Relaxed structures from a DFT study of these cases:
- Al on Ga's site with added H near the interface of amorphous HfO2 on amorphous InGaZnO4
- Al on Ga's site near the interface of amorphous HfO2 on amorphous InGaZnO4

They can include metastable forms and reference structures, such as a clean host or a free molecule. Learned potentials proposed many of the starting structures, and made any amorphous part.

A periodic cell (AlGa19Hf40In20O160Zn20, charge -1, net moment 1 μB), relaxed in r2SCAN:
260
Lattice="11 0 0 0 11 0 0 0 26.3517" pbc="T T T"
O 7.88 1.062 0.056
O 6.058 8.397 0.104
In 1.726 9.313 0.241
O 4.376 5.712 0.43
O 5.181 0.088 0.462
Ga 0.859 4.341 0.714
O 3.443 8.268 0.668
In 9.55 2.154 0.912
O 10.363 5.593 0.875
Zn 5.241 2.03 1.01
O 0.218 7.955 1.119
O 7.621 9.792 1.53
Zn 6.981 7.51 1.608
O 7.181 5.434 1.699
In 4.844 9.573 1.827
O 0.741 10.293 1.847
In 1.877 1.043 1.917
In 9.69 9.561 1.876
O 0.728 2.835 1.969
O 1.84 5.364 1.98
Zn 7.276 0.609 2.085
O 3.653 2.156 2.193
Ga 8.996 5.523 2.241
In 3.65 6.597 2.218
O 8.793 7.472 2.304
O 6.625 2.428 2.368
Ga 0.663 6.774 2.48
O 9.27 0.835 2.641
O 9.222 3.665 2.646
O 5.365 7.76 2.793
O 3.197 10.448 2.831
Zn 2.962 3.777 2.909
Zn 6.216 4.22 2.949
O 1.998 7.83 3.13
O 5.843 10.863 3.4
O 4.51 4.894 3.455
O 10.461 5.938 3.636
Ga 1.609 9.617 3.585
Zn 4.226 0.939 3.722
In 0.106 3.849 3.792
Zn 8.154 2.47 3.879
O 10.348 9.289 3.939
O 1.218 0.628 4.092
O 7.669 6.012 4.525
In 10.188 0.382 4.607
O 1.994 4.014 4.585
In 9.141 7.605 4.553
In 5.794 7.22 4.777
Ga 6.834 10.403 4.855
O 6.777 3.324 5.031
O 3.675 6.823 4.965
O 7.313 8.68 4.998
O 8.16 0.718 5.22
O 10.19 2.651 5.201
O 3.729 1.742 5.391
O 2.052 9.439 5.441
In 3.669 4.803 5.561
Ga 7.29 4.855 5.912
In 2.009 0.637 6.097
Zn 5.412 2.212 6.065
Ga 2.993 8.021 6.134
O 5.966 0.122 6.333
O 5.656 5.632 6.339
O 9.94 7.442 6.508
O 10.95 10.749 6.507
O 4.755 8.498 6.705
Zn 0.364 8.797 6.782
Ga 10.629 3.089 6.946
Ga 7.724 1.018 7.085
O 0.048 4.815 7.42
O 8.381 4.982 7.404
O 1.828 7.458 7.427
Ga 4.866 10.17 7.473
O 0.982 1.949 7.616
O 3.272 4.498 7.587
Al 9.797 6.084 7.601
O 6.451 2.293 7.697
Zn 5.54 6.995 7.74
O 3.125 10.74 7.715
O 9.178 2.21 7.767
Zn 1.741 5.622 8.078
O 8.443 10.623 8.058
In 10.381 0.421 8.453
O 7.171 7.308 8.705
O 0.573 9.549 8.84
In 7.783 3.516 8.913
O 5.724 10.434 9.057
Zn 2.011 2.285 9.175
Ga 4.188 4.544 9.267
O 4.486 6.46 9.262
O 10.213 6.666 9.277
In 7.552 9.225 9.274
Ga 2.357 10.005 9.257
Zn 5.484 1.411 9.437
O 3.918 2.682 9.565
O 6.078 4.501 10.015
Ga 10.88 8.316 10.046
O 3.621 8.917 10.017
O 2.385 5.394 10.113
O 2.14 0.474 10.298
O 7.149 2.001 10.271
O 10.053 0.944 10.43
Ga 3.134 7.146 10.536
O 9.025 3.977 10.572
In 6.314 6.615 10.558
O 9.27 9.015 10.609
Ga 9.622 5.702 10.765
O 1.318 2.758 10.963
O 1.366 7.89 11.066
O 6.475 8.791 11.116
Ga 4.902 9.857 11.108
In 8.239 0.638 11.343
O 5.067 0.682 11.33
Zn 0.619 0.618 11.556
In 3.381 1.837 11.582
Ga 1.69 4.417 11.639
O 8.174 6.43 11.623
Zn 6.722 3.339 11.701
O 10.989 5.235 11.904
O 4.527 6.754 11.887
O 3.479 3.919 12.151
In 9.842 3.216 12.419
In 8.564 8.44 12.553
O 0.299 9.967 12.581
O 4.209 9.42 12.789
O 7.902 2.161 12.887
Ga 4.447 5.232 12.887
Ga 1.043 8.33 12.956
O 8.099 10.504 13.047
O 10.766 1.565 13.216
O 6.17 4.526 13.15
O 2.65 1.025 13.347
O 2 6.704 13.45
O 10.378 7.495 13.375
Zn 5.498 8.243 13.469
O 1.171 3.928 13.592
Zn 7.754 5.781 13.692
O 7.197 7.612 13.843
Zn 10.234 10.723 13.935
O 9.381 4.592 13.978
Hf 0.208 5.727 14.12
Zn 3.264 10.324 14.16
Hf 1.418 2.132 14.459
Hf 7.421 0.974 14.626
O 4.244 5.519 14.72
O 1.839 8.861 14.751
O 5.651 2.262 15.069
Hf 2.975 7.14 15.268
O 4.7 8.214 15.319
Hf 5.661 4.241 15.393
O 8.965 10.885 15.407
O 0.671 0.326 15.531
O 8.43 2.36 15.719
O 7.337 5.202 15.669
O 6.087 10.836 15.724
O 2.873 2.623 15.849
O 1.636 5.659 15.83
O 0.089 2.804 15.935
O 10.187 6.019 15.908
O 3.356 10.73 16.068
Hf 9.181 4.27 16.187
Hf 4.515 1.272 16.52
Hf 10.005 1.161 16.576
Hf 1.299 9.74 16.712
Hf 5.825 9.046 16.765
O 7.505 8.061 16.922
O 2.392 7.854 17.143
O 10.793 8.265 17.13
O 5.375 4.277 17.332
Hf 0.588 6.416 17.442
Hf 1.756 3.357 17.475
O 10.875 4.346 17.653
O 10.47 10.607 17.831
O 5.079 7.406 17.907
O 5.841 1.47 18.038
O 8.298 4.62 17.956
Hf 6.734 6.109 18.141
Hf 9.03 8.761 18.135
O 9.322 1.988 18.302
O 3.46 2.284 18.267
O 2.244 10.267 18.351
O 5.097 9.919 18.525
O 2.104 5.149 18.554
O 7.95 10.409 18.565
O 1.017 1.981 18.652
Hf 3.534 8.501 19.008
Hf 5.209 3.218 19.151
O 8.106 7.186 19.191
Hf 9.815 3.789 19.301
O 10.579 6.133 19.317
Hf 9.655 0.43 19.643
Hf 6.298 0.25 19.748
Hf 2.547 0.845 19.68
O 5.829 5.295 19.693
O 1.654 7.777 19.691
O 9.967 8.926 19.975
O 6.834 2.507 20.163
O 4.549 1.272 20.372
Hf 1.377 5.771 20.373
O 8.62 4.786 20.535
O 0.499 0.171 20.608
O 2.986 9.928 20.615
O 0.416 4.037 20.719
O 4.254 7.595 20.653
O 9.677 2.214 20.765
O 4.154 3.83 20.787
O 8.097 0.175 20.927
Hf 9.251 6.697 20.908
Hf 0.782 9.125 21.041
O 2.259 1.997 21.382
O 5.975 9.921 21.442
Hf 4.667 5.72 21.587
Hf 7.533 3.538 21.738
O 0.153 7.023 21.752
Hf 0.369 2.244 21.875
O 7.895 7.829 21.856
O 2.542 5.933 21.985
Hf 4.117 2.332 22.32
O 6.507 5.202 22.279
Hf 4.173 9.223 22.254
Hf 7.892 9.779 22.396
O 2.071 8.688 22.602
O 10.066 9.55 22.566
O 4.022 0.223 22.838
O 6.152 2.422 22.873
O 8.951 5.641 22.857
O 5.082 7.382 23.084
O 4.144 4.287 23.209
O 8.708 2.892 23.26
O 0.597 0.814 23.446
O 0.399 3.401 23.517
Hf 1.522 6.962 23.455
Hf 7.243 6.723 23.56
O 8.509 0.113 24.011
O 7.245 8.764 24.113
O 3.251 2.118 24.291
Hf 9.675 4.426 24.352
Hf 10.39 10.414 24.376
O 3.959 9.264 24.505
O 6.114 0.31 24.564
Hf 7.302 1.999 24.584
O 0.087 6.021 24.601
O 2.947 6.339 24.698
Hf 4.116 0.24 24.87
O 5.887 5.836 24.881
O 0.606 8.626 24.884
Hf 1.19 2.059 25
Hf 3.991 4.347 25.178
O 8.48 6.357 25.254
Hf 4.579 7.417 25.321
O 8.211 3.625 25.599
O 5.554 3.06 25.729
Hf 7.262 10.027 25.792
O 10.788 0.8 25.914
O 10.726 3.336 25.916
Hf 10.147 7.274 25.873
O 9.293 9.251 25.905
O 2.244 3.692 25.999
O 2.373 0.384 26.107
Zn 6.829 4.834 26.261

A periodic cell (AlGa19Hf40In20O160Zn20), relaxed in r2SCAN:
260
Lattice="11 0 0 0 11 0 0 0 26.3517" pbc="T T T"
O 7.854 1.056 0.054
O 6.035 8.414 0.132
In 1.694 9.34 0.272
O 4.372 5.721 0.424
O 5.166 0.106 0.469
Ga 0.856 4.362 0.723
O 3.422 8.296 0.668
In 9.492 2.201 0.87
O 10.368 5.631 0.893
Zn 5.223 2.048 0.988
O 0.16 8.008 1.162
Zn 6.94 7.49 1.609
O 7.619 9.803 1.551
O 7.163 5.443 1.677
In 4.851 9.585 1.826
In 1.878 1.073 1.927
In 9.676 9.576 1.926
O 0.747 10.306 1.945
O 0.763 2.88 2.009
O 1.823 5.404 1.988
Zn 7.255 0.628 2.07
O 3.658 2.184 2.203
Ga 8.975 5.533 2.226
In 3.62 6.618 2.166
O 6.628 2.463 2.315
O 8.748 7.479 2.333
Ga 0.642 6.808 2.498
O 9.256 0.893 2.623
O 9.216 3.688 2.625
O 5.314 7.757 2.816
Zn 2.923 3.808 2.882
Zn 6.187 4.238 2.937
O 3.239 10.484 2.873
O 2 7.858 3.13
O 5.848 10.89 3.394
O 4.49 4.928 3.46
Ga 1.713 9.657 3.615
Zn 4.255 1 3.734
O 10.443 5.967 3.65
Zn 8.1 2.51 3.844
In 0.079 3.893 3.808
O 1.259 0.653 4.143
O 10.172 9.358 4.07
O 7.609 5.937 4.483
In 8.998 7.561 4.535
In 10.168 0.549 4.55
O 1.975 3.975 4.585
In 5.679 7.108 4.772
Ga 6.809 10.351 4.843
O 6.683 3.29 4.974
O 7.171 8.599 5.049
O 3.566 6.723 5.086
O 8.122 0.667 5.23
O 10.086 2.737 5.2
O 3.738 1.882 5.378
O 1.911 9.321 5.49
In 3.685 4.678 5.55
Ga 7.314 4.775 5.901
Zn 5.449 2.148 6.094
In 1.962 0.926 6.165
Ga 2.777 7.876 6.235
Zn 0.045 9.137 6.151
O 5.9 0.042 6.306
O 5.684 5.588 6.342
O 10.023 7.563 6.39
O 10.938 0 6.46
O 4.505 8.431 6.835
Ga 10.265 3.3 6.983
Ga 7.719 0.903 7.106
O 8.539 4.521 7.207
O 0.174 4.84 7.424
Al 10.846 6.57 7.545
O 1.608 7.074 7.454
Ga 4.788 10.13 7.465
O 3.481 4.293 7.587
O 0.904 2.105 7.675
O 6.44 2.171 7.728
Zn 5.479 6.968 7.73
O 3.093 10.85 7.685
O 9.144 2.055 7.811
O 8.499 10.509 8.027
Zn 1.921 5.195 8.22
In 10.416 0.452 8.473
O 7.122 7.244 8.671
O 0.609 9.621 8.842
In 7.799 3.456 8.9
O 5.731 10.38 9.011
Zn 1.987 2.275 9.227
In 7.561 9.148 9.225
Ga 2.376 10.055 9.238
Ga 4.337 4.443 9.297
O 4.482 6.364 9.267
O 10.4 6.821 9.275
Zn 5.513 1.341 9.449
O 3.941 2.63 9.631
O 3.628 8.891 9.933
O 6.149 4.45 10.016
Ga 10.935 8.459 10.117
O 2.4 5.343 10.159
O 2.188 0.48 10.335
O 7.19 1.949 10.288
O 9.142 3.979 10.447
O 10.092 0.961 10.458
Ga 3.141 7.118 10.523
Ga 9.718 5.717 10.631
In 6.351 6.582 10.553
O 9.263 9.087 10.61
O 1.311 2.738 11.015
O 1.426 7.929 11.094
O 6.488 8.756 11.073
Ga 4.909 9.801 11.075
O 5.101 0.621 11.327
In 8.3 0.594 11.363
O 8.259 6.424 11.517
Zn 0.66 0.622 11.588
In 3.433 1.8 11.619
Zn 6.737 3.26 11.725
Ga 1.72 4.389 11.69
O 0.01 5.228 11.875
O 4.55 6.725 11.86
O 3.515 3.879 12.179
In 9.9 3.218 12.333
In 8.588 8.407 12.531
O 0.285 9.945 12.556
O 4.204 9.372 12.754
O 7.95 2.139 12.879
Ga 4.475 5.216 12.882
Ga 1.078 8.327 12.97
O 8.087 10.466 13.048
O 6.196 4.501 13.117
O 10.774 1.566 13.221
O 2.663 0.991 13.36
O 2.022 6.68 13.449
O 10.401 7.491 13.363
Zn 5.504 8.209 13.453
O 1.193 3.923 13.595
Zn 7.796 5.723 13.645
O 7.199 7.536 13.76
O 9.411 4.56 13.943
Zn 10.259 10.711 13.94
Hf 0.213 5.719 14.104
Zn 3.304 10.289 14.159
Hf 1.426 2.118 14.46
Hf 7.439 0.961 14.623
O 4.275 5.514 14.71
O 1.856 8.848 14.741
O 5.664 2.252 15.058
Hf 2.99 7.119 15.266
O 4.714 8.208 15.3
Hf 5.681 4.229 15.391
O 8.982 10.875 15.401
O 0.68 0.309 15.526
O 7.362 5.177 15.63
O 8.441 2.347 15.722
O 6.101 10.83 15.72
O 2.884 2.61 15.845
O 1.647 5.646 15.83
O 0.11 2.791 15.938
O 10.194 6.009 15.887
O 3.379 10.707 16.066
Hf 9.188 4.261 16.175
Hf 4.522 1.264 16.513
Hf 10.015 1.155 16.579
Hf 1.306 9.727 16.712
Hf 5.821 9.046 16.763
O 7.507 8.071 16.913
O 2.397 7.851 17.136
O 10.794 8.26 17.125
O 5.396 4.282 17.329
Hf 0.587 6.407 17.431
Hf 1.759 3.354 17.469
O 10.876 4.343 17.645
O 10.47 10.602 17.838
O 8.303 4.629 17.943
O 5.077 7.403 17.901
O 5.839 1.467 18.035
Hf 9.031 8.766 18.131
Hf 6.731 6.11 18.15
O 9.329 1.994 18.3
O 3.463 2.285 18.263
O 2.245 10.268 18.348
O 5.099 9.915 18.531
O 2.102 5.147 18.552
O 7.954 10.415 18.571
O 1.02 1.979 18.65
Hf 3.535 8.5 19.007
Hf 5.205 3.216 19.146
O 8.102 7.194 19.188
Hf 9.812 3.802 19.298
O 10.579 6.128 19.314
Hf 9.647 0.441 19.644
Hf 6.295 0.25 19.747
Hf 2.543 0.849 19.676
O 5.827 5.296 19.697
O 1.655 7.778 19.69
O 9.965 8.906 19.983
O 6.831 2.508 20.158
O 4.544 1.274 20.373
Hf 1.375 5.771 20.368
O 8.616 4.8 20.535
O 0.487 0.175 20.614
O 2.977 9.929 20.617
O 0.414 4.038 20.722
O 4.254 7.597 20.654
O 9.666 2.225 20.768
O 4.151 3.831 20.785
O 8.094 0.176 20.933
Hf 9.251 6.717 20.9
Hf 0.782 9.126 21.037
O 2.251 1.998 21.383
O 5.967 9.928 21.448
Hf 4.664 5.721 21.584
Hf 7.529 3.544 21.727
O 0.153 7.028 21.752
Hf 0.362 2.249 21.873
O 7.887 7.837 21.859
O 2.538 5.936 21.985
Hf 4.108 2.333 22.316
O 6.503 5.206 22.282
Hf 4.166 9.231 22.25
Hf 7.881 9.786 22.401
O 2.061 8.695 22.61
O 10.054 9.553 22.584
O 4.008 0.231 22.842
O 6.146 2.421 22.867
O 8.952 5.655 22.861
O 5.072 7.388 23.088
O 4.136 4.288 23.207
O 8.693 2.912 23.264
Hf 1.519 6.965 23.447
O 0.588 0.826 23.461
O 0.389 3.409 23.524
Hf 7.242 6.728 23.555
O 8.496 0.127 24.017
O 7.231 8.765 24.126
O 3.239 2.123 24.304
Hf 9.676 4.439 24.346
Hf 10.381 10.425 24.381
O 3.955 9.272 24.504
O 6.1 0.309 24.566
Hf 7.289 1.997 24.57
O 0.085 6.037 24.61
O 2.945 6.345 24.701
Hf 4.104 0.244 24.873
O 5.887 5.849 24.882
O 0.6 8.645 24.912
Hf 1.181 2.075 25.008
Hf 3.981 4.356 25.169
O 8.482 6.358 25.261
Hf 4.574 7.429 25.302
O 8.231 3.603 25.625
O 5.555 3.077 25.715
Hf 7.259 10.031 25.797
O 10.779 0.819 25.938
O 10.733 3.364 25.931
Hf 10.137 7.293 25.875
O 9.278 9.264 25.912
O 2.245 3.703 26.019
O 2.362 0.391 26.143
Zn 6.828 4.821 26.241

A periodic cell (AlGa19Hf40In20O160Zn20), relaxed in r2SCAN:
260
Lattice="11 0 0 0 11 0 0 0 26.3517" pbc="T T T"
O 7.875 1.056 0.067
O 6.054 8.401 0.115
In 1.723 9.318 0.24
O 4.38 5.713 0.443
O 5.183 0.092 0.473
Ga 0.873 4.342 0.718
O 3.438 8.271 0.675
In 9.542 2.161 0.899
O 10.384 5.606 0.898
Zn 5.238 2.031 1.004
O 0.207 7.97 1.126
O 7.63 9.785 1.54
Zn 6.984 7.51 1.606
O 7.186 5.435 1.696
In 4.843 9.571 1.825
In 1.884 1.046 1.912
In 9.694 9.557 1.876
O 0.742 10.299 1.86
O 0.747 2.843 1.983
O 1.847 5.364 1.993
Zn 7.27 0.606 2.076
O 3.658 2.158 2.202
Ga 8.998 5.523 2.246
In 3.643 6.605 2.214
O 8.788 7.465 2.327
O 6.614 2.427 2.38
Ga 0.653 6.77 2.473
O 9.225 3.67 2.648
O 9.258 0.862 2.656
O 5.364 7.755 2.797
O 3.202 10.45 2.839
Zn 2.957 3.779 2.905
Zn 6.2 4.224 2.914
O 1.986 7.827 3.135
O 5.848 10.86 3.406
O 4.511 4.888 3.475
O 10.465 5.935 3.65
Ga 1.614 9.618 3.581
Zn 4.234 0.942 3.719
In 0.107 3.849 3.791
Zn 8.146 2.465 3.86
O 10.333 9.294 3.946
O 1.222 0.633 4.101
O 7.666 6 4.538
In 10.19 0.387 4.601
O 1.996 4.006 4.592
In 9.138 7.6 4.555
In 5.796 7.201 4.769
Ga 6.839 10.39 4.855
O 3.679 6.829 4.961
O 7.305 8.665 5.012
O 6.79 3.296 5.054
O 8.167 0.697 5.234
O 10.196 2.653 5.203
O 3.74 1.739 5.397
O 2.053 9.441 5.44
In 3.655 4.814 5.558
Ga 7.284 4.838 5.917
In 2.014 0.632 6.093
Zn 5.428 2.187 6.063
Ga 2.992 8.023 6.131
O 5.969 0.109 6.334
O 5.646 5.614 6.336
O 9.934 7.434 6.51
O 10.95 10.743 6.503
O 4.75 8.491 6.713
Zn 0.361 8.788 6.772
Ga 10.631 3.083 6.946
Ga 7.727 1.003 7.088
O 0.042 4.806 7.432
O 8.376 4.968 7.409
O 1.822 7.446 7.411
Ga 4.865 10.162 7.474
O 0.988 1.942 7.607
O 3.27 4.497 7.577
Al 9.79 6.077 7.605
O 6.456 2.276 7.704
Zn 5.534 6.982 7.734
O 3.126 10.736 7.711
O 9.182 2.197 7.765
Zn 1.736 5.618 8.082
O 8.442 10.616 8.072
In 10.387 0.406 8.441
O 7.165 7.295 8.696
O 0.574 9.538 8.829
In 7.789 3.496 8.916
O 5.728 10.429 9.051
Zn 2.012 2.28 9.169
Ga 4.187 4.539 9.261
O 4.485 6.448 9.257
O 10.203 6.667 9.278
In 7.543 9.211 9.265
Ga 2.354 10 9.254
Zn 5.487 1.407 9.445
O 3.92 2.683 9.556
O 6.086 4.491 9.999
Ga 10.873 8.318 10.045
O 3.62 8.911 10.005
O 2.377 5.395 10.101
O 2.133 0.473 10.283
O 7.161 1.98 10.274
O 10.076 0.933 10.409
Ga 3.13 7.142 10.533
O 9.009 3.974 10.585
In 6.308 6.609 10.557
O 9.261 9.024 10.594
Ga 9.611 5.701 10.766
O 1.324 2.763 10.949
O 1.362 7.892 11.057
O 6.47 8.788 11.098
Ga 4.898 9.851 11.105
O 5.044 0.679 11.315
In 8.291 0.666 11.361
Zn 0.631 0.613 11.561
In 3.372 1.845 11.579
Ga 1.685 4.421 11.635
O 8.166 6.44 11.613
Zn 6.749 3.351 11.698
O 10.983 5.235 11.896
O 4.522 6.75 11.873
O 3.472 3.925 12.146
In 9.858 3.238 12.444
In 8.564 8.449 12.546
O 0.273 9.953 12.563
O 4.207 9.418 12.783
O 7.915 2.176 12.888
Ga 4.446 5.234 12.886
Ga 1.038 8.326 12.952
O 8.065 10.507 13.02
O 6.172 4.535 13.137
O 10.761 1.556 13.195
O 2.627 1.017 13.328
O 1.996 6.698 13.438
O 10.371 7.492 13.364
Zn 5.501 8.26 13.483
O 1.144 3.919 13.583
Zn 7.746 5.791 13.708
O 7.198 7.623 13.837
O 9.372 4.607 13.981
Zn 10.259 10.717 13.951
Hf 0.204 5.732 14.127
Zn 3.26 10.324 14.156
Hf 1.413 2.126 14.465
Hf 7.411 0.975 14.622
O 4.244 5.522 14.715
O 1.834 8.86 14.737
O 5.643 2.262 15.061
Hf 2.973 7.143 15.263
O 4.698 8.219 15.32
Hf 5.656 4.241 15.397
O 8.958 10.884 15.387
O 0.66 0.321 15.518
O 8.417 2.358 15.72
O 7.332 5.202 15.672
O 6.082 10.835 15.721
O 2.865 2.623 15.842
O 1.632 5.664 15.821
O 0.073 2.798 15.927
O 10.183 6.018 15.912
O 3.342 10.737 16.059
Hf 9.179 4.268 16.194
Hf 4.515 1.269 16.52
Hf 9.99 1.158 16.573
Hf 1.298 9.739 16.714
Hf 5.83 9.042 16.771
O 7.509 8.055 16.923
O 2.393 7.856 17.135
O 10.795 8.262 17.131
O 5.368 4.272 17.331
Hf 0.59 6.414 17.445
Hf 1.755 3.353 17.48
O 10.876 4.342 17.651
O 10.471 10.606 17.824
O 5.082 7.404 17.906
O 5.841 1.467 18.035
O 8.298 4.617 17.961
Hf 6.738 6.108 18.146
Hf 9.032 8.756 18.137
O 9.322 1.987 18.3
O 3.46 2.278 18.262
O 2.243 10.264 18.351
O 5.096 9.919 18.523
O 2.105 5.145 18.551
O 7.952 10.406 18.56
O 1.016 1.98 18.657
Hf 3.537 8.497 19.009
Hf 5.207 3.212 19.15
O 8.108 7.183 19.195
Hf 9.82 3.787 19.305
O 10.581 6.126 19.32
Hf 9.659 0.427 19.642
Hf 6.301 0.248 19.747
Hf 2.549 0.841 19.681
O 5.833 5.288 19.694
O 1.657 7.771 19.687
O 9.971 8.925 19.977
O 6.833 2.499 20.162
O 4.549 1.269 20.372
Hf 1.38 5.766 20.374
O 8.627 4.782 20.546
O 0.501 0.168 20.611
O 2.987 9.923 20.615
O 0.421 4.032 20.723
O 4.258 7.591 20.654
O 9.68 2.209 20.764
O 4.156 3.827 20.79
O 8.101 0.169 20.925
Hf 9.254 6.697 20.912
Hf 0.788 9.121 21.039
O 2.262 1.992 21.384
O 5.976 9.921 21.443
Hf 4.671 5.716 21.588
Hf 7.528 3.533 21.734
O 0.159 7.021 21.752
Hf 0.372 2.237 21.873
O 7.894 7.828 21.858
O 2.546 5.928 21.987
Hf 4.117 2.329 22.321
O 6.511 5.2 22.283
Hf 4.175 9.22 22.253
Hf 7.891 9.778 22.396
O 2.074 8.684 22.604
O 10.064 9.549 22.572
O 4.023 0.22 22.841
O 6.153 2.415 22.877
O 8.957 5.652 22.869
O 5.084 7.382 23.09
O 4.148 4.284 23.213
O 8.704 2.898 23.259
O 0.602 0.812 23.452
O 0.399 3.396 23.52
Hf 1.528 6.958 23.453
Hf 7.245 6.722 23.561
O 8.508 0.117 24.017
O 7.249 8.761 24.12
O 3.253 2.115 24.296
Hf 9.684 4.421 24.347
Hf 10.392 10.415 24.374
O 3.957 9.262 24.513
O 6.115 0.305 24.572
Hf 7.304 1.994 24.582
O 0.093 6.019 24.607
O 2.951 6.336 24.706
Hf 4.118 0.238 24.871
O 5.888 5.835 24.887
O 0.607 8.628 24.888
Hf 1.195 2.063 25.002
Hf 4.001 4.348 25.18
O 8.481 6.349 25.271
Hf 4.579 7.417 25.321
O 8.232 3.607 25.614
O 5.565 3.062 25.732
Hf 7.267 10.023 25.794
O 10.789 0.807 25.922
O 10.739 3.347 25.926
Hf 10.151 7.274 25.871
O 9.295 9.251 25.909
O 2.258 3.687 26.01
O 2.376 0.383 26.118
Zn 6.856 4.838 26.248
